Relaxed structures from a DFT study of F at the coincidence interface of Rh(111) with β-Si3N4(0001)

They can include metastable forms and reference structures, such as a clean host or a free molecule. Learned potentials proposed many of the starting structures, and made any amorphous part.

A slab (FN96Rh125Si72), relaxed in r2SCAN with the first 67 atoms held:
294
Lattice="13.4368 0 0 -6.7184 11.6366 0 0 0 34" pbc="T T F"
N 11.208 1.063 15.329
N 2.041 1.396 15.323
N 6.912 1.42 15.329
N 4.489 4.951 15.323
N 0.187 5.293 15.323
N 8.804 5.268 15.328
N -2.246 8.872 15.328
N 6.876 9.137 15.328
N 2.033 9.157 15.329
Si 5.164 1.599 15.392
Si -1.199 2.487 15.392
Si 9.484 3.669 15.429
Si -1.53 5.523 15.445
Si 5.546 6.323 15.445
Si 2.751 7.554 15.392
Si 5.152 9.348 15.429
Si -1.201 10.26 15.429
Si -4.018 11.432 15.445
N -2.229 3.907 15.501
N 4.496 7.736 15.501
N -2.269 11.634 15.501
N 2.239 3.88 16.629
N 8.957 0.001 16.717
Si 1.521 2.249 16.732
N -0.155 2.424 16.71
N 4.697 2.535 16.71
Si 4.01 4.074 16.732
Si 1.185 5.317 16.732
N 2.175 6.682 16.71
N -4.48 7.759 16.713
Si 10.708 0.245 16.761
Si 7.87 1.396 16.761
N 9.006 2.753 16.848
Si 8.342 6.039 16.802
N 6.59 6.101 16.846
N -1.86 6.539 16.846
Si -2.683 8.087 16.802
Si 7.775 9.151 16.802
Si 1.574 9.999 16.761
N 4.597 10.22 16.848
N -0.169 10.304 16.848
N -4.733 10.638 16.846
Rh 6.217 4.757 18.527
Rh -0.51 6.887 18.527
Rh -5.709 11.633 18.527
Rh 10.272 2.327 18.563
Rh 8.904 4.658 18.646
Rh -1.767 9.263 18.646
Rh 3.595 9.336 18.563
Rh 6.298 9.356 18.646
Rh -0.433 11.614 18.563
Rh -0.466 2.344 18.696
Rh 4.921 2.306 18.696
Rh 2.261 6.99 18.696
Rh 3.647 0.03 18.823
Rh 8.957 0.001 18.842
Rh 11.728 0.05 18.779
Rh 7.529 2.376 18.779
Rh -1.799 4.586 18.823
Rh -3.114 6.835 18.813
Rh 4.869 7.025 18.823
Rh 7.474 7.038 18.813
Rh 0.896 9.214 18.779
Rh -4.362 9.404 18.813
Rh 2.267 2.317 18.878
Rh 0.871 4.637 18.878
Rh 3.578 4.686 18.878
N 4.478 -0.001 6.501
N -2.242 3.881 6.501
N 4.48 7.76 6.501
N 11.189 1.039 6.701
N 2.023 1.425 6.703
N 6.942 1.415 6.701
N 4.473 4.921 6.703
N 0.221 5.295 6.703
N 8.74 5.308 6.707
N -2.248 8.796 6.707
N 2.022 9.186 6.701
N 6.943 9.172 6.707
Si 5.361 1.446 6.943
Si 12.006 2.394 6.943
Si 9.503 3.922 6.95
Si 2.786 7.801 6.943
Si 2.787 0.04 6.951
Si -1.36 5.325 6.951
Si 5.29 6.274 6.951
Si 5.361 9.204 6.95
Si -1.43 10.15 6.95
N 8.957 0.001 8.095
Si 10.698 0.184 8.064
Si 7.929 1.417 8.064
Si 1.528 2.28 8.064
N 2.239 3.88 8.096
Si 3.98 4.064 8.064
Si 1.209 5.296 8.064
Si 8.245 6.16 8.071
N -4.48 7.759 8.103
Si -2.739 7.942 8.071
Si 7.929 9.175 8.071
Si 1.527 10.039 8.064
N 4.666 2.42 8.159
N -0.239 2.508 8.159
N 9.008 2.833 8.166
N -2.054 6.299 8.169
N 6.48 6.388 8.169
N 2.29 6.712 8.159
N 4.666 10.178 8.166
N -0.239 10.266 8.166
N -4.428 10.59 8.169
N 4.478 0.001 9.572
N 11.226 0.994 9.582
N 1.965 1.417 9.584
N 6.963 1.469 9.583
Si 5.214 1.614 9.627
Si -1.211 2.436 9.627
Si 9.432 3.711 9.636
N -2.241 3.88 9.572
N 4.508 4.874 9.584
N 0.243 5.348 9.584
N 8.683 5.297 9.59
Si -1.506 5.494 9.639
Si 5.509 6.316 9.639
Si 2.713 7.59 9.627
N 4.479 7.759 9.572
N -2.211 8.752 9.59
N 1.964 9.177 9.583
N 6.962 9.227 9.59
Si 5.214 9.372 9.636
Si -1.211 10.194 9.636
Si -4.005 11.467 9.639
N 8.957 0.001 11.034
Si 10.702 0.186 11.024
Si 7.925 1.42 11.024
Si 1.527 2.274 11.025
N 2.239 3.88 11.037
Si 3.985 4.066 11.025
Si 1.204 5.299 11.025
Si 8.246 6.154 11.032
N -4.48 7.759 11.044
Si -2.735 7.946 11.032
Si 7.923 9.177 11.033
Si 1.526 10.034 11.024
N -0.227 2.454 11.05
N 4.707 2.458 11.05
N 8.956 2.85 11.063
N -2.013 6.338 11.067
N 6.493 6.333 11.067
N 2.237 6.729 11.05
N -0.227 10.212 11.063
N 4.706 10.215 11.063
N -4.483 10.606 11.067
N 4.475 -0.001 12.518
N 11.214 1.024 12.472
N 1.995 1.408 12.472
N 6.943 1.444 12.472
Si 5.189 1.607 12.495
Si -1.205 2.461 12.495
Si 9.451 3.693 12.512
N -2.24 3.884 12.518
N 4.502 4.904 12.472
N 0.22 5.327 12.472
N 8.719 5.291 12.479
Si -1.53 5.494 12.52
Si 5.521 6.337 12.52
Si 2.732 7.572 12.495
N 4.481 7.757 12.517
N -2.224 8.787 12.479
N 1.996 9.172 12.472
N 6.939 9.199 12.479
Si 5.189 9.364 12.513
Si -1.205 10.22 12.513
Si -3.993 11.446 12.52
N 8.957 0.001 13.94
Si 10.706 0.185 13.911
Si 7.924 1.424 13.911
Si 1.523 2.269 13.908
N -0.227 2.453 13.924
N 4.707 2.458 13.924
N 2.239 3.88 13.927
Si 3.992 4.066 13.908
Si 1.202 5.305 13.908
Si 8.258 6.146 13.924
N 2.236 6.729 13.924
N -4.48 7.759 13.947
Si -2.733 7.96 13.924
Si 7.91 9.171 13.924
Si 1.524 10.032 13.911
N 8.962 2.843 13.956
N 6.508 6.32 13.964
N -2.008 6.358 13.964
N -0.225 10.221 13.956
N 4.697 10.213 13.956
N -4.502 10.6 13.964
Rh 11.618 1.547 20.849
Rh 0.891 1.53 20.927
Rh 6.285 1.529 20.851
Rh 4.946 3.887 20.925
Rh 0.878 6.218 20.923
Rh 8.92 6.188 20.911
Rh -3.105 8.511 20.907
Rh 2.248 8.557 20.852
Rh 7.618 8.574 20.908
Rh 3.63 1.546 20.982
Rh 8.952 1.558 20.957
Rh -0.479 3.84 20.982
Rh 2.239 3.876 21.034
Rh 7.597 3.893 20.963
Rh 10.287 3.855 20.952
Rh -1.782 6.185 20.967
Rh 6.247 6.206 20.967
Rh 3.564 6.25 20.98
Rh -0.453 8.509 20.966
Rh 4.914 8.555 20.951
Rh -4.467 10.873 20.955
Rh -1.767 10.858 20.951
Rh 0.888 10.851 20.957
Rh 3.593 10.859 20.96
Rh 6.293 10.866 20.963
Rh -0.439 0.773 23.133
Rh 2.243 0.77 23.14
Rh 4.94 0.774 23.14
Rh 7.615 0.778 23.127
Rh 10.303 0.77 23.126
Rh 6.266 3.108 23.134
Rh 8.946 3.108 23.143
Rh 11.636 3.086 23.143
Rh 10.289 5.421 23.13
Rh -1.794 7.739 23.146
Rh 0.885 7.751 23.137
Rh 3.579 7.771 23.143
Rh 6.272 7.773 23.121
Rh 8.957 7.756 23.095
Rh -3.122 10.078 23.133
Rh -0.452 10.071 23.144
Rh 2.233 10.082 23.129
Rh 4.939 10.088 23.145
Rh 0.888 3.096 23.17
Rh 3.583 3.089 23.173
Rh -0.453 5.425 23.152
Rh 2.244 5.438 23.16
Rh 4.924 5.435 23.152
Rh 7.595 5.439 23.152
Rh -5.807 10.093 23.155
Rh 0.892 0.006 25.321
Rh 11.642 0.002 25.32
Rh -0.46 2.322 25.31
Rh 4.935 2.319 25.311
Rh 7.61 2.32 25.322
Rh 10.293 2.321 25.303
Rh -1.801 4.647 25.322
Rh 0.894 4.65 25.324
Rh 6.269 4.647 25.321
Rh 3.578 4.656 25.323
Rh 8.953 4.653 25.315
Rh -3.141 6.977 25.295
Rh 2.24 6.99 25.3
Rh 7.609 6.99 25.294
Rh -4.473 9.303 25.296
Rh -1.789 9.301 25.316
Rh 0.899 9.309 25.322
Rh 3.582 9.316 25.302
Rh 6.269 9.306 25.316
Rh -3.131 11.635 25.322
Rh -0.444 11.632 25.301
Rh 2.239 11.635 25.311
Rh 2.24 2.348 25.382
Rh -0.427 6.97 25.365
Rh 4.905 6.976 25.367
Rh 0.887 1.542 27.477
Rh 3.593 1.538 27.481
Rh 6.273 1.542 27.471
Rh 8.954 1.549 27.468
Rh 11.636 1.549 27.47
Rh 2.238 3.837 27.511
Rh -0.484 3.863 27.472
Rh 4.954 3.864 27.466
Rh 7.617 3.881 27.477
Rh 10.292 3.881 27.475
Rh -1.805 6.208 27.464
Rh 0.866 6.227 27.483
Rh 3.617 6.233 27.494
Rh 6.285 6.205 27.464
Rh 8.956 6.211 27.459
Rh -3.143 8.535 27.458
Rh -0.457 8.543 27.479
Rh 4.934 8.548 27.475
Rh 7.621 8.536 27.458
Rh 2.242 8.565 27.462
Rh -4.483 10.857 27.458
Rh -1.791 10.859 27.476
Rh 0.896 10.866 27.47
Rh 3.583 10.871 27.471
Rh 6.27 10.862 27.478
F 2.247 5.419 29.057

A slab (FN96Rh124Si72), relaxed in r2SCAN with the first 67 atoms held:
293
Lattice="13.4368 0 0 -6.7184 11.6366 0 0 0 34" pbc="T T F"
N 11.208 1.063 15.329
N 2.041 1.396 15.323
N 6.912 1.42 15.329
N 4.489 4.951 15.323
N 0.187 5.293 15.323
N 8.804 5.268 15.328
N -2.246 8.872 15.328
N 6.876 9.137 15.328
N 2.033 9.157 15.329
Si 5.164 1.599 15.392
Si -1.199 2.487 15.392
Si 9.484 3.669 15.429
Si -1.53 5.523 15.445
Si 5.546 6.323 15.445
Si 2.751 7.554 15.392
Si 5.152 9.348 15.429
Si -1.201 10.26 15.429
Si -4.018 11.432 15.445
N -2.229 3.907 15.501
N 4.496 7.736 15.501
N -2.269 11.634 15.501
N 2.239 3.88 16.629
N 8.957 0.001 16.717
Si 1.521 2.249 16.732
N -0.155 2.424 16.71
N 4.697 2.535 16.71
Si 4.01 4.074 16.732
Si 1.185 5.317 16.732
N 2.175 6.682 16.71
N -4.48 7.759 16.713
Si 10.708 0.245 16.761
Si 7.87 1.396 16.761
N 9.006 2.753 16.848
Si 8.342 6.039 16.802
N 6.59 6.101 16.846
N -1.86 6.539 16.846
Si -2.683 8.087 16.802
Si 7.775 9.151 16.802
Si 1.574 9.999 16.761
N 4.597 10.22 16.848
N -0.169 10.304 16.848
N -4.733 10.638 16.846
Rh 6.217 4.757 18.527
Rh -0.51 6.887 18.527
Rh -5.709 11.633 18.527
Rh 10.272 2.327 18.563
Rh 8.904 4.658 18.646
Rh -1.767 9.263 18.646
Rh 3.595 9.336 18.563
Rh 6.298 9.356 18.646
Rh -0.433 11.614 18.563
Rh -0.466 2.344 18.696
Rh 4.921 2.306 18.696
Rh 2.261 6.99 18.696
Rh 3.647 0.03 18.823
Rh 8.957 0.001 18.842
Rh 11.728 0.05 18.779
Rh 7.529 2.376 18.779
Rh -1.799 4.586 18.823
Rh -3.114 6.835 18.813
Rh 4.869 7.025 18.823
Rh 7.474 7.038 18.813
Rh 0.896 9.214 18.779
Rh -4.362 9.404 18.813
Rh 2.267 2.317 18.878
Rh 0.871 4.637 18.878
Rh 3.578 4.686 18.878
F 6.419 6.318 5.401
N 4.478 0.008 6.51
N -2.216 3.858 6.502
N 4.479 7.748 6.524
N 11.191 1.028 6.707
N 2.018 1.422 6.711
N 6.937 1.409 6.713
N 4.502 4.908 6.735
N 0.223 5.29 6.712
N 8.841 5.319 6.741
Si 5.478 6.226 6.661
N -2.246 8.806 6.717
N 2.003 9.149 6.723
N 6.937 9.228 6.728
Si 5.353 1.466 6.941
Si 12.024 2.374 6.938
Si 9.531 3.899 6.949
Si 5.349 9.17 6.944
Si 2.787 0.038 6.954
Si -1.36 5.318 6.95
Si 2.825 7.789 6.957
Si -1.426 10.16 6.953
Si 10.701 0.165 8.063
Si 7.931 1.407 8.066
Si 1.53 2.278 8.071
N 2.232 3.877 8.113
Si 3.978 4.09 8.064
Si 1.212 5.3 8.069
Si 8.236 6.163 8.062
N 6.485 6.349 8.123
N -4.478 7.765 8.114
Si -2.74 7.941 8.071
Si 7.924 9.179 8.072
Si 1.528 10.021 8.066
N 2.239 11.626 8.101
N 4.658 2.422 8.171
N -0.236 2.494 8.168
N 9.012 2.821 8.172
N -2.038 6.303 8.174
N 2.292 6.703 8.174
N 4.663 10.167 8.171
N -0.239 10.268 8.177
N -4.42 10.591 8.18
N 4.481 0 9.593
N 11.225 0.989 9.587
N 1.968 1.414 9.595
N 6.964 1.466 9.59
Si 5.215 1.616 9.626
Si -1.214 2.432 9.626
Si 9.43 3.715 9.631
N -2.239 3.878 9.581
N 4.5 4.876 9.593
N 0.242 5.344 9.594
N 8.69 5.298 9.596
Si -1.504 5.493 9.638
Si 5.515 6.306 9.566
Si 2.726 7.581 9.628
N 4.484 7.757 9.587
N -2.209 8.751 9.598
N 1.965 9.168 9.596
N 6.962 9.227 9.6
Si 5.212 9.364 9.632
Si -1.21 10.193 9.639
Si -4 11.465 9.643
N 8.958 -0.001 11.048
Si 10.704 0.18 11.021
Si 7.928 1.42 11.022
Si 1.526 2.273 11.024
Si 3.99 4.069 11.019
Si 1.206 5.3 11.024
Si 8.233 6.151 11.022
N 6.485 6.33 11.044
Si -2.736 7.942 11.031
Si 7.922 9.174 11.031
Si 1.527 10.03 11.024
N -0.228 2.451 11.056
N 4.708 2.457 11.058
N 8.957 2.849 11.068
N 2.239 3.878 11.054
N -2.011 6.337 11.074
N 2.238 6.726 11.061
N 8.956 7.756 11.059
N -0.227 10.211 11.073
N 4.707 10.213 11.07
N -4.481 10.603 11.076
N 11.214 1.023 12.477
N 1.995 1.407 12.479
N 6.945 1.444 12.477
Si 5.19 1.607 12.493
Si -1.207 2.461 12.493
Si 9.449 3.695 12.508
N -2.241 3.883 12.531
N 4.502 4.904 12.476
N 0.22 5.325 12.479
N 8.714 5.291 12.482
Si -1.53 5.492 12.518
Si 5.523 6.338 12.496
Si 2.735 7.57 12.494
N 4.482 7.757 12.532
N -2.224 8.786 12.485
N 1.997 9.171 12.48
N 6.939 9.198 12.486
Si 5.188 9.362 12.509
Si -1.206 10.218 12.512
Si -3.991 11.444 12.52
N -2.243 11.635 12.534
Si 10.706 0.182 13.905
Si 7.926 1.425 13.905
Si 1.521 2.269 13.903
N -0.228 2.453 13.931
N 4.708 2.458 13.931
N 2.24 3.88 13.943
Si 3.996 4.065 13.901
Si 1.204 5.308 13.903
Si 8.252 6.145 13.916
N 2.236 6.729 13.932
Si -2.734 7.957 13.919
Si 7.911 9.171 13.918
Si 1.522 10.032 13.906
N 8.957 0.001 13.954
N 8.963 2.844 13.963
N 6.505 6.319 13.964
N -2.008 6.357 13.971
N -4.48 7.758 13.963
N -0.225 10.22 13.964
N 4.698 10.212 13.963
N -4.502 10.599 13.973
Rh 11.619 1.545 20.85
Rh 0.89 1.526 20.922
Rh 6.287 1.536 20.861
Rh 4.947 3.888 20.921
Rh 10.286 3.854 20.949
Rh 0.876 6.22 20.918
Rh 8.92 6.186 20.912
Rh -3.109 8.508 20.921
Rh 2.251 8.555 20.861
Rh 4.917 8.555 20.947
Rh 7.615 8.57 20.912
Rh 3.632 1.541 20.977
Rh 8.954 1.557 20.956
Rh -0.479 3.839 20.978
Rh 2.24 3.875 21.031
Rh 7.598 3.895 20.961
Rh -1.784 6.185 20.959
Rh 3.565 6.25 20.977
Rh 6.25 6.206 20.971
Rh -0.455 8.513 20.964
Rh -4.466 10.876 20.96
Rh -1.764 10.857 20.951
Rh 0.886 10.851 20.954
Rh 3.592 10.859 20.958
Rh 6.293 10.863 20.965
Rh -0.44 0.772 23.131
Rh 2.243 0.776 23.149
Rh 4.94 0.776 23.143
Rh 7.618 0.78 23.13
Rh 10.303 0.769 23.127
Rh 6.267 3.107 23.13
Rh 8.945 3.108 23.141
Rh 11.637 3.086 23.141
Rh -0.449 5.421 23.146
Rh 10.286 5.419 23.125
Rh 0.89 7.747 23.134
Rh -4.477 7.756 23.088
Rh 3.572 7.77 23.136
Rh 6.268 7.764 23.133
Rh -3.123 10.078 23.132
Rh -0.449 10.071 23.143
Rh 2.236 10.083 23.129
Rh 4.94 10.085 23.144
Rh 0.887 3.102 23.165
Rh 3.588 3.095 23.164
Rh 2.248 5.436 23.163
Rh 4.924 5.433 23.154
Rh 7.592 5.439 23.159
Rh -1.791 7.734 23.153
Rh -5.807 10.089 23.152
Rh -0.458 2.32 25.309
Rh 2.244 2.325 25.333
Rh 4.94 2.322 25.31
Rh 7.606 2.322 25.321
Rh 10.293 2.322 25.299
Rh -1.8 4.647 25.317
Rh 0.897 4.65 25.332
Rh 3.591 4.657 25.337
Rh 8.946 4.657 25.321
Rh -3.145 6.976 25.294
Rh -0.443 6.98 25.314
Rh 2.246 6.992 25.306
Rh 7.588 6.971 25.336
Rh -4.47 9.295 25.298
Rh -1.788 9.302 25.316
Rh 0.901 9.306 25.318
Rh 3.583 9.306 25.301
Rh 6.273 9.293 25.324
Rh -5.828 11.634 25.319
Rh -3.127 11.629 25.318
Rh -0.442 11.633 25.301
Rh 2.239 11.631 25.306
Rh 4.926 11.635 25.319
Rh 6.269 4.68 25.362
Rh 4.956 6.968 25.366
Rh 8.972 6.212 27.435
Rh 7.628 8.539 27.439
Rh 3.585 1.544 27.475
Rh 6.272 1.547 27.467
Rh 8.958 1.545 27.465
Rh 0.891 1.55 27.47
Rh 11.645 1.553 27.466
Rh -0.454 3.873 27.475
Rh 2.237 3.878 27.492
Rh 4.918 3.868 27.451
Rh 7.621 3.87 27.453
Rh 10.302 3.878 27.474
Rh -1.783 6.207 27.456
Rh 0.891 6.206 27.47
Rh 3.571 6.212 27.454
Rh -3.134 8.531 27.457
Rh -0.447 8.534 27.474
Rh 2.238 8.536 27.466
Rh 4.918 8.543 27.451
Rh -4.479 10.864 27.457
Rh -1.786 10.857 27.471
Rh 0.896 10.86 27.466
Rh 3.58 10.867 27.466
Rh 6.272 10.861 27.477

A slab (FN96Rh125Si72), relaxed in r2SCAN with the first 67 atoms held:
294
Lattice="13.4368 0 0 -6.7184 11.6366 0 0 0 34" pbc="T T F"
N 11.208 1.063 15.329
N 2.041 1.396 15.323
N 6.912 1.42 15.329
N 4.489 4.951 15.323
N 0.187 5.293 15.323
N 8.804 5.268 15.328
N -2.246 8.872 15.328
N 6.876 9.137 15.328
N 2.033 9.157 15.329
Si 5.164 1.599 15.392
Si -1.199 2.487 15.392
Si 9.484 3.669 15.429
Si -1.53 5.523 15.445
Si 5.546 6.323 15.445
Si 2.751 7.554 15.392
Si 5.152 9.348 15.429
Si -1.201 10.26 15.429
Si -4.018 11.432 15.445
N -2.229 3.907 15.501
N 4.496 7.736 15.501
N -2.269 11.634 15.501
N 2.239 3.88 16.629
N 8.957 0.001 16.717
Si 1.521 2.249 16.732
N -0.155 2.424 16.71
N 4.697 2.535 16.71
Si 4.01 4.074 16.732
Si 1.185 5.317 16.732
N 2.175 6.682 16.71
N -4.48 7.759 16.713
Si 10.708 0.245 16.761
Si 7.87 1.396 16.761
N 9.006 2.753 16.848
Si 8.342 6.039 16.802
N 6.59 6.101 16.846
N -1.86 6.539 16.846
Si -2.683 8.087 16.802
Si 7.775 9.151 16.802
Si 1.574 9.999 16.761
N 4.597 10.22 16.848
N -0.169 10.304 16.848
N -4.733 10.638 16.846
Rh 6.217 4.757 18.527
Rh -0.51 6.887 18.527
Rh -5.709 11.633 18.527
Rh 10.272 2.327 18.563
Rh 8.904 4.658 18.646
Rh -1.767 9.263 18.646
Rh 3.595 9.336 18.563
Rh 6.298 9.356 18.646
Rh -0.433 11.614 18.563
Rh -0.466 2.344 18.696
Rh 4.921 2.306 18.696
Rh 2.261 6.99 18.696
Rh 3.647 0.03 18.823
Rh 8.957 0.001 18.842
Rh 11.728 0.05 18.779
Rh 7.529 2.376 18.779
Rh -1.799 4.586 18.823
Rh -3.114 6.835 18.813
Rh 4.869 7.025 18.823
Rh 7.474 7.038 18.813
Rh 0.896 9.214 18.779
Rh -4.362 9.404 18.813
Rh 2.267 2.317 18.878
Rh 0.871 4.637 18.878
Rh 3.578 4.686 18.878
N 4.478 -0.001 6.501
N -2.242 3.881 6.501
N 4.48 7.76 6.501
N 11.189 1.039 6.701
N 2.023 1.425 6.703
N 6.942 1.415 6.701
N 4.473 4.921 6.703
N 0.22 5.295 6.703
N 8.74 5.308 6.707
N -2.248 8.796 6.707
N 2.022 9.186 6.701
N 6.943 9.173 6.707
Si 5.361 1.446 6.943
Si 12.006 2.394 6.943
Si 2.786 7.801 6.943
Si 2.787 0.04 6.951
Si 9.503 3.922 6.95
Si -1.36 5.325 6.951
Si 5.29 6.274 6.951
Si 5.361 9.204 6.95
Si -1.43 10.15 6.95
N 8.957 0.001 8.095
Si 10.698 0.184 8.064
Si 7.929 1.417 8.064
Si 1.528 2.28 8.064
N 2.239 3.88 8.095
Si 3.98 4.064 8.064
Si 1.209 5.296 8.064
Si 8.245 6.16 8.071
N -4.48 7.759 8.103
Si -2.739 7.942 8.071
Si 7.929 9.175 8.071
Si 1.527 10.039 8.064
N 4.666 2.42 8.159
N -0.239 2.508 8.159
N 9.008 2.833 8.166
N -2.054 6.299 8.169
N 6.48 6.388 8.169
N 2.29 6.712 8.159
N 4.666 10.178 8.166
N -0.239 10.266 8.166
N -4.428 10.59 8.169
N 4.478 0.001 9.572
N 11.226 0.994 9.583
N 1.965 1.417 9.584
N 6.963 1.469 9.583
Si 5.214 1.614 9.627
Si -1.211 2.436 9.627
Si 9.432 3.711 9.636
N -2.241 3.88 9.572
N 4.508 4.875 9.584
N 0.243 5.348 9.584
N 8.683 5.297 9.59
Si -1.506 5.494 9.639
Si 5.509 6.316 9.639
Si 2.713 7.59 9.627
N 4.479 7.759 9.572
N -2.211 8.752 9.59
N 1.964 9.177 9.583
N 6.962 9.227 9.59
Si 5.214 9.372 9.636
Si -1.211 10.194 9.636
Si -4.005 11.467 9.639
N 8.957 0.001 11.034
Si 10.702 0.186 11.024
Si 7.925 1.42 11.024
Si 1.527 2.274 11.025
N 2.239 3.88 11.037
Si 3.985 4.066 11.025
Si 1.204 5.299 11.025
Si 8.246 6.154 11.033
N -4.48 7.759 11.044
Si -2.735 7.946 11.033
Si 7.923 9.177 11.033
Si 1.526 10.034 11.024
N -0.227 2.454 11.05
N 4.707 2.458 11.05
N 8.956 2.85 11.063
N -2.012 6.338 11.067
N 6.493 6.332 11.067
N 2.236 6.729 11.05
N -0.228 10.212 11.063
N 4.706 10.215 11.063
N -4.483 10.606 11.067
N 4.475 -0.001 12.518
N 11.214 1.024 12.472
N 1.995 1.408 12.472
N 6.943 1.444 12.472
Si 5.189 1.607 12.495
Si -1.205 2.461 12.495
Si 9.451 3.693 12.513
N -2.24 3.884 12.518
N 4.501 4.905 12.472
N 0.22 5.327 12.472
N 8.719 5.291 12.48
Si -1.53 5.494 12.52
Si 5.521 6.337 12.52
Si 2.732 7.572 12.495
N 4.481 7.757 12.518
N -2.224 8.787 12.48
N 1.996 9.172 12.472
N 6.939 9.199 12.48
Si 5.189 9.364 12.513
Si -1.205 10.22 12.513
Si -3.993 11.446 12.52
N 8.957 0.001 13.94
Si 10.706 0.185 13.911
Si 7.924 1.424 13.911
Si 1.523 2.269 13.908
N -0.227 2.453 13.924
N 4.707 2.458 13.924
N 2.239 3.88 13.926
Si 3.992 4.066 13.908
Si 1.202 5.305 13.908
Si 8.258 6.146 13.924
N 2.236 6.729 13.924
N -4.48 7.759 13.947
Si -2.733 7.96 13.924
Si 7.91 9.171 13.924
Si 1.524 10.032 13.911
N 8.962 2.843 13.956
N 6.508 6.32 13.964
N -2.008 6.358 13.964
N -0.225 10.221 13.956
N 4.698 10.213 13.956
N -4.502 10.6 13.964
Rh 11.618 1.544 20.849
Rh 0.888 1.525 20.926
Rh 6.289 1.525 20.852
Rh 4.95 3.887 20.913
Rh 0.877 6.218 20.918
Rh 8.922 6.186 20.914
Rh -3.104 8.509 20.912
Rh 2.248 8.559 20.852
Rh 7.617 8.57 20.913
Rh 3.632 1.542 20.977
Rh 8.953 1.556 20.959
Rh -0.48 3.836 20.983
Rh 2.242 3.876 21.026
Rh 7.602 3.889 20.967
Rh 10.289 3.852 20.956
Rh -1.785 6.184 20.962
Rh 3.566 6.247 20.972
Rh 6.251 6.205 20.961
Rh -0.454 8.509 20.964
Rh 4.916 8.556 20.952
Rh 0.891 10.85 20.961
Rh -4.468 10.874 20.963
Rh -1.767 10.855 20.952
Rh 3.593 10.857 20.962
Rh 6.289 10.864 20.97
Rh -0.438 0.775 23.137
Rh 2.244 0.776 23.148
Rh 4.941 0.775 23.14
Rh 7.611 0.781 23.131
Rh 10.304 0.769 23.122
Rh 6.261 3.107 23.124
Rh 8.941 3.106 23.147
Rh 11.641 3.084 23.147
Rh -0.448 5.419 23.148
Rh 4.921 5.43 23.148
Rh 10.289 5.418 23.131
Rh -1.79 7.733 23.15
Rh 0.892 7.746 23.132
Rh 3.574 7.764 23.134
Rh 6.267 7.768 23.128
Rh 8.956 7.752 23.09
Rh -3.122 10.075 23.13
Rh -0.45 10.068 23.144
Rh 2.237 10.073 23.134
Rh 0.889 3.099 23.162
Rh 3.584 3.091 23.167
Rh 2.244 5.435 23.166
Rh 7.594 5.434 23.152
Rh -5.806 10.091 23.155
Rh 4.936 10.082 23.15
Rh 11.643 0 25.311
Rh 2.239 2.322 25.334
Rh 4.939 2.317 25.308
Rh 10.293 2.319 25.295
Rh -1.798 4.647 25.322
Rh 0.894 4.645 25.333
Rh 6.269 4.641 25.318
Rh 3.581 4.652 25.331
Rh 8.954 4.651 25.317
Rh -3.144 6.974 25.297
Rh -0.443 6.978 25.319
Rh 2.243 6.991 25.307
Rh 4.923 6.987 25.32
Rh 7.614 6.986 25.294
Rh -4.472 9.299 25.299
Rh -1.79 9.3 25.318
Rh 0.899 9.303 25.322
Rh 3.582 9.334 25.347
Rh 6.273 9.306 25.319
Rh -5.826 11.635 25.322
Rh -3.128 11.628 25.32
Rh -0.446 11.627 25.302
Rh 2.238 11.632 25.297
Rh -0.476 2.31 25.351
Rh 7.633 2.304 25.366
Rh 0.908 1.549 27.477
Rh 3.586 1.545 27.478
Rh 6.257 1.544 27.474
Rh 8.922 1.565 27.487
Rh 11.672 1.571 27.482
Rh -0.447 3.885 27.48
Rh 2.244 3.88 27.488
Rh 4.921 3.879 27.471
Rh 7.604 3.888 27.477
Rh 10.299 3.908 27.466
Rh -1.788 6.21 27.459
Rh 0.896 6.205 27.472
Rh 3.584 6.204 27.474
Rh 6.271 6.202 27.459
Rh 8.953 6.212 27.459
Rh -3.139 8.528 27.459
Rh -0.452 8.523 27.478
Rh 2.236 8.522 27.472
Rh 4.932 8.523 27.476
Rh 7.619 8.523 27.462
Rh 0.868 10.841 27.462
Rh 3.581 10.82 27.486
Rh 6.298 10.846 27.47
Rh -4.478 10.859 27.461
Rh -1.798 10.857 27.474
F 10.25 0.766 29.049
